Relaxed structures: I41md TaAs(001) on P21/c As2Se3(010)

13 cells of TaAs(001) on 3 of As2Se3(010), with [320] along [101]; the film is strained by +4.3% and −2.2% in the plane and −0.5% along its normal. The learned potential PET-MAD placed the film on the substrate, for up to three pairs of terminations. DFT then relaxed up to 6 Å on each side of the interface, with the rest of the substrate held and the rest of the film rigid, and the same atoms of each slab alone.

The interface (112 As, 90 Se and 52 Ta atoms), relaxed in r2SCAN+rVV10:
254
Lattice="-0.1093 12.1222 0 -12.9189 0 0 0 0 48" pbc="T T F"
Se -10.605 10.37 6.563
Se -6.299 10.37 6.563
Se -1.993 10.37 6.563
Se -10.54 4.961 6.718
Se -6.233 4.961 6.718
Se -1.927 4.961 6.718
As -9.066 12.05 7.412
As -4.759 12.05 7.412
As -0.453 12.05 7.412
As -8.979 3.297 7.555
As -4.673 3.297 7.555
As -0.366 3.297 7.555
Se -12.588 7.639 7.612
Se -8.281 7.639 7.612
Se -3.975 7.639 7.612
Se -10.387 1.573 8.551
Se -6.081 1.573 8.551
Se -1.774 1.573 8.551
As -11.174 9.346 8.646
As -6.867 9.346 8.646
As -2.561 9.346 8.646
As -11.174 6.024 8.765
As -6.868 6.024 8.765
As -2.561 6.024 8.765
Se -12.748 11.004 9.47
Se -8.441 11.004 9.47
Se -4.135 11.004 9.47
Se -12.702 4.325 9.647
Se -8.396 4.325 9.647
Se -4.09 4.325 9.647
Se -8.796 7.921 11.547
Se -4.489 7.921 11.547
Se -0.183 7.921 11.547
Se -8.742 1.185 11.832
Se -4.435 1.185 11.832
Se -0.129 1.185 11.832
As -10.304 6.195 12.395
As -5.997 6.195 12.395
As -1.691 6.195 12.395
As -10.311 2.859 12.613
As -6.005 2.859 12.613
As -1.698 2.859 12.613
Se -11.113 10.65 12.659
Se -6.807 10.65 12.659
Se -2.501 10.65 12.659
Se -8.906 4.589 13.62
Se -4.599 4.589 13.62
Se -0.293 4.589 13.62
As -12.519 8.92 13.666
As -8.212 8.92 13.666
As -3.906 8.92 13.666
As -12.402 0.134 13.884
As -8.096 0.134 13.884
As -3.79 0.134 13.884
Se -10.949 7.246 14.447
Se -6.643 7.246 14.447
Se -2.337 7.246 14.447
Se -10.894 1.86 14.732
Se -6.588 1.86 14.732
Se -2.281 1.86 14.732
Se -10.747 10.262 16.538
Se -6.441 10.262 16.538
Se -2.134 10.262 16.538
Se -10.692 4.877 16.823
Se -6.385 4.877 16.823
Se -2.079 4.877 16.823
As -9.239 11.988 17.386
As -4.932 11.988 17.386
As -0.626 11.988 17.386
As -9.122 3.203 17.604
As -4.816 3.203 17.604
As -0.51 3.203 17.604
Se -12.735 7.533 17.65
Se -8.429 7.533 17.65
Se -4.123 7.533 17.65
Se -10.527 1.472 18.611
Se -6.221 1.472 18.611
Se -1.915 1.472 18.611
As -11.33 9.264 18.657
As -7.024 9.264 18.657
As -2.717 9.264 18.657
As -11.337 5.927 18.875
As -7.031 5.927 18.875
As -2.725 5.927 18.875
Se -12.899 10.938 19.438
Se -8.593 10.938 19.438
Se -4.287 10.938 19.438
Se -12.845 4.201 19.723
Se -8.539 4.201 19.723
Se -4.233 4.201 19.723
Se -8.796 7.921 21.529
Se -4.489 7.921 21.529
Se -0.183 7.921 21.529
Se -8.742 1.185 21.814
Se -4.435 1.185 21.814
Se -0.129 1.185 21.814
As -10.304 6.195 22.377
As -5.997 6.195 22.377
As -1.691 6.195 22.377
As -10.311 2.859 22.595
As -6.005 2.859 22.595
As -1.698 2.859 22.595
Se -11.113 10.65 22.641
Se -6.807 10.65 22.641
Se -2.501 10.65 22.641
Se -8.906 4.589 23.602
Se -4.599 4.589 23.602
Se -0.293 4.589 23.602
As -12.519 8.92 23.648
As -8.212 8.92 23.648
As -3.906 8.92 23.648
As -12.402 0.134 23.866
As -8.096 0.134 23.866
As -3.79 0.134 23.866
Se -10.949 7.246 24.429
Se -6.643 7.246 24.429
Se -2.337 7.246 24.429
Se -10.894 1.86 24.714
Se -6.588 1.86 24.714
Se -2.281 1.86 24.714
Se -10.586 10.06 26.5
Se -7.134 10.678 26.485
Se -1.363 9.97 26.682
As -5.557 0.435 26.933
As -12.611 11.388 26.938
Se -5.133 5.381 27.111
Se -1.687 4.228 27.3
As -9.107 11.745 27.299
Se -8.095 7.47 27.436
As -3.993 3.527 27.584
Se -10.717 5.095 27.757
As -9.056 3.397 28.093
As -0.318 2.488 28.246
Se -4.316 8.595 28.172
Se -6.769 1.669 28.458
Se -1.645 0.897 29.617
As -7.47 7.28 29.554
As -11.125 8.526 29.564
As -3.225 10.218 29.622
Se -9.997 1.775 29.706
As -3.274 7.079 29.712
Se -0.809 7.912 29.675
As -6.533 9.71 29.705
Se -11.966 11.131 29.744
Se -4.527 0.179 29.832
Se -7.659 4.525 29.827
Se -8.685 10.988 29.78
As -10.614 6.177 29.901
Se -12.708 3.909 30.073
Se -3.849 3.796 30.232
Ta -10.354 10.013 31.61
Ta -8.333 0.681 31.655
Ta -3.275 1.596 31.686
Ta -12.32 7.197 31.714
Ta -2.334 8.961 31.707
Ta -0.395 11.877 31.678
Ta -11.231 2.617 31.81
Ta -6.214 3.43 31.762
Ta -9.23 5.322 31.819
Ta -7.235 8.14 31.828
Ta -5.313 10.793 31.76
Ta -1.5 4.303 31.92
Ta -4.235 6.064 31.864
As -5.842 1.069 32.635
As -10.746 0.214 32.682
As -0.777 2.028 32.746
As -8.752 2.988 32.703
As -6.724 5.768 32.724
As -9.756 7.702 32.66
As -4.786 8.48 32.7
As -12.825 9.534 32.676
As -7.862 10.483 32.701
As -2.816 11.324 32.652
As -11.77 4.897 32.782
As -1.814 6.652 32.755
As -3.839 3.778 32.981
Ta -4.264 0.161 34.584
Ta -7.241 2.045 34.619
Ta -8.294 6.716 34.613
Ta -3.328 7.609 34.645
Ta -11.292 8.568 34.61
Ta -6.323 9.503 34.616
Ta -1.363 10.423 34.615
Ta -9.332 11.38 34.618
Ta -12.202 1.105 34.651
Ta -2.249 2.938 34.738
Ta -10.24 3.914 34.654
Ta -5.341 4.828 34.725
Ta -0.349 5.763 34.696
As -1.769 0.598 35.615
As -9.728 1.576 35.609
As -4.773 2.464 35.636
As -12.704 3.426 35.633
As -7.792 4.376 35.618
As -2.818 5.296 35.643
As -10.769 6.253 35.613
As -5.819 7.184 35.617
As -0.852 8.111 35.612
As -8.815 9.043 35.598
As -3.849 9.964 35.594
As -11.797 10.886 35.602
As -6.846 11.831 35.599
Ta -10.713 0.17 37.571
Ta -5.753 1.102 37.571
Ta -0.792 2.034 37.571
Ta -8.751 2.967 37.571
Ta -3.791 3.899 37.571
Ta -11.749 4.832 37.571
Ta -6.789 5.764 37.571
Ta -1.828 6.697 37.571
Ta -9.787 7.629 37.571
Ta -4.826 8.562 37.571
Ta -12.785 9.494 37.571
Ta -7.824 10.427 37.571
Ta -2.864 11.359 37.571
As -8.231 0.636 38.532
As -3.271 1.568 38.532
As -11.229 2.501 38.532
As -6.269 3.433 38.532
As -1.308 4.366 38.532
As -9.267 5.298 38.532
As -4.307 6.231 38.532
As -12.265 7.163 38.532
As -7.305 8.096 38.532
As -2.344 9.028 38.532
As -10.303 9.961 38.532
As -5.342 10.893 38.532
As -0.382 11.826 38.532
Ta -1.774 0.631 40.505
Ta -9.732 1.563 40.505
Ta -4.772 2.496 40.505
Ta -12.73 3.428 40.505
Ta -7.77 4.361 40.505
Ta -2.81 5.293 40.505
Ta -10.768 6.226 40.505
Ta -5.808 7.158 40.505
Ta -0.847 8.091 40.505
Ta -8.806 9.023 40.505
Ta -3.845 9.956 40.505
Ta -11.804 10.888 40.505
Ta -6.844 11.821 40.505
As -4.255 0.165 41.478
As -12.213 1.097 41.478
As -7.253 2.03 41.478
As -2.293 2.962 41.478
As -10.251 3.895 41.478
As -5.291 4.827 41.478
As -0.33 5.76 41.478
As -8.289 6.692 41.478
As -3.328 7.625 41.478
As -11.287 8.557 41.478
As -6.327 9.489 41.478
As -1.366 10.422 41.478
As -9.325 11.354 41.478

The strained slab of I41md TaAs(001) alone (52 As and 52 Ta atoms), relaxed in r2SCAN+rVV10:
104
Lattice="-0.1093 12.1222 0 -12.9189 0 0 0 0 24" pbc="T T F"
As -4.417 0.163 7.833
As -12.371 1.095 7.833
As -7.415 2.029 7.834
As -2.451 2.959 7.837
As -10.408 3.895 7.833
As -5.449 4.827 7.837
As -0.486 5.758 7.836
As -8.445 6.694 7.833
As -3.485 7.623 7.836
As -11.444 8.556 7.832
As -6.487 9.49 7.833
As -1.525 10.42 7.835
As -9.485 11.354 7.83
Ta -1.986 0.615 8.891
Ta -9.939 1.552 8.89
Ta -4.983 2.482 8.891
Ta -12.938 3.414 8.891
Ta -7.977 4.351 8.891
Ta -3.018 5.279 8.892
Ta -10.973 6.215 8.891
Ta -6.013 7.148 8.892
Ta -1.054 8.078 8.891
Ta -9.012 9.014 8.89
Ta -4.056 9.943 8.89
Ta -12.011 10.876 8.89
Ta -7.054 11.809 8.891
Ta -4.225 0.181 10.613
Ta -12.184 1.113 10.614
Ta -7.222 2.046 10.614
Ta -2.262 2.98 10.615
Ta -10.222 3.91 10.614
Ta -5.26 4.844 10.615
Ta -0.301 5.775 10.616
Ta -8.259 6.707 10.614
Ta -3.298 7.641 10.616
Ta -11.258 8.572 10.614
Ta -6.296 9.505 10.615
Ta -1.336 10.438 10.616
Ta -9.297 11.37 10.612
As -1.769 0.634 11.585
As -9.728 1.566 11.585
As -4.766 2.498 11.585
As -12.725 3.431 11.586
As -7.765 4.363 11.586
As -2.804 5.296 11.587
As -10.763 6.228 11.586
As -5.803 7.161 11.586
As -0.842 8.093 11.586
As -8.801 9.026 11.585
As -3.84 9.959 11.585
As -11.8 10.891 11.585
As -6.84 11.824 11.585
Ta -10.705 0.175 13.504
Ta -5.745 1.107 13.504
Ta -0.784 2.04 13.504
Ta -8.743 2.972 13.504
Ta -3.783 3.905 13.504
Ta -11.741 4.837 13.504
Ta -6.781 5.77 13.504
Ta -1.82 6.702 13.504
Ta -9.779 7.635 13.504
Ta -4.818 8.567 13.504
Ta -12.777 9.5 13.504
Ta -7.816 10.432 13.504
Ta -2.856 11.365 13.504
As -8.223 0.641 14.466
As -3.263 1.574 14.466
As -11.221 2.506 14.466
As -6.261 3.439 14.466
As -1.3 4.371 14.466
As -9.259 5.304 14.466
As -4.298 6.236 14.466
As -12.257 7.169 14.466
As -7.297 8.101 14.466
As -2.336 9.033 14.466
As -10.295 9.966 14.466
As -5.334 10.899 14.466
As -0.374 11.831 14.466
Ta -1.766 0.636 16.439
Ta -9.724 1.569 16.439
Ta -4.764 2.501 16.439
Ta -12.722 3.434 16.439
Ta -7.762 4.366 16.439
Ta -2.802 5.299 16.439
Ta -10.76 6.231 16.439
Ta -5.8 7.164 16.439
Ta -0.839 8.096 16.439
Ta -8.798 9.029 16.439
Ta -3.837 9.961 16.439
Ta -11.796 10.893 16.439
Ta -6.836 11.826 16.439
As -4.247 0.17 17.411
As -12.205 1.103 17.411
As -7.245 2.035 17.411
As -2.284 2.968 17.411
As -10.243 3.9 17.411
As -5.283 4.832 17.411
As -0.322 5.765 17.411
As -8.281 6.697 17.411
As -3.32 7.63 17.411
As -11.279 8.562 17.411
As -6.318 9.495 17.411
As -1.358 10.427 17.411
As -9.316 11.36 17.411
